Relaxed structures from a DFT study of a free-standing 0.8 nm thick (0001) film of MoP (P-6m2); 5 atomic layers, both faces Mo-terminated, with 5.5 O atoms/nm² adsorbed in an ordered layer on the top face

They can include metastable forms, forms that only their symmetry keeps from distorting, and reference structures, such as a clean host or a free molecule. Many lattices were held, and may come from another functional.

A film (6 Mo, 1 O and 4 P atoms), relaxed in PBEsol:
11
Lattice="4.8539 2.8024 0 -1.618 2.8024 0 0 0 21.4" pbc="T T F"
Mo 0.02 0.012 7.64
Mo 1.657 2.824 7.622
P 0.029 3.753 9.023
P 3.264 3.753 9.04
Mo -1.602 2.811 10.715
Mo 1.673 2.834 10.656
P 0.056 3.768 12.235
P 3.237 3.737 12.343
Mo 1.519 2.744 13.72
Mo 0.098 0.056 13.962
O 4.663 2.693 15.621

A film (6 Mo, 1 O and 4 P atoms), relaxed in PBEsol:
11
Lattice="4.8539 2.8024 0 -1.618 2.8024 0 0 0 21.4" pbc="T T F"
Mo -1.607 2.808 7.604
Mo 1.62 2.802 7.603
P 0.004 3.737 9.012
P 3.247 3.742 8.992
Mo 1.665 2.828 10.637
Mo 3.189 5.577 10.657
P 0.006 3.739 12.14
P 3.249 3.743 12.38
Mo 1.518 2.743 13.739
Mo -1.477 2.882 13.78
O -0.03 3.718 14.841

A film (6 Mo, 1 O and 4 P atoms), relaxed in r2SCAN:
11
Lattice="4.8539 2.8024 0 -1.618 2.8024 0 0 0 21.4" pbc="T T F"
Mo -1.611 2.805 7.57
Mo 1.623 2.804 7.567
P 0.004 3.737 8.983
P 3.246 3.741 8.974
Mo 1.661 2.826 10.635
Mo 3.194 5.58 10.655
P 0.009 3.74 12.162
P 3.25 3.743 12.396
Mo 1.53 2.751 13.766
Mo -1.49 2.875 13.803
O -0.032 3.717 14.875

A film (6 Mo, 1 O and 4 P atoms), relaxed in PBEsol:
11
Lattice="4.8539 2.8024 0 -1.618 2.8024 0 0 0 21.4" pbc="T T F"
Mo 1.61 2.812 7.632
Mo 4.836 2.805 7.638
P 1.621 0.95 9.031
P 3.206 3.733 9.03
Mo 0.021 0.026 10.644
Mo 1.582 2.795 10.713
P 3.272 3.771 12.159
P 1.554 0.911 12.394
Mo 4.566 2.649 13.723
Mo 1.894 2.975 13.83
O 3.128 1.82 14.969

A film (6 Mo, 1 O and 4 P atoms), relaxed in r2SCAN:
11
Lattice="4.8539 2.8024 0 -1.618 2.8024 0 0 0 21.4" pbc="T T F"
Mo 1.607 2.81 7.602
Mo 4.838 2.807 7.599
P 1.615 0.946 9.012
P 3.209 3.735 8.998
Mo 0.012 0.02 10.641
Mo 1.59 2.8 10.714
P 3.275 3.773 12.18
P 1.557 0.912 12.406
Mo 4.577 2.656 13.745
Mo 1.905 2.982 13.861
O 3.105 1.806 15.008

A film (6 Mo, 1 O and 4 P atoms, net moment 0.7 μB), relaxed in r2SCAN:
11
Lattice="4.8539 2.8024 0 -1.618 2.8024 0 0 0 21.4" pbc="T T F"
Mo 1.6 2.805 7.603
Mo 4.845 2.811 7.597
P 1.616 0.947 9.017
P 3.209 3.735 8.993
Mo 0.013 0.021 10.64
Mo 1.588 2.799 10.716
P 3.276 3.773 12.175
P 1.555 0.911 12.41
Mo 4.575 2.655 13.741
Mo 1.906 2.982 13.863
O 3.109 1.808 15.01
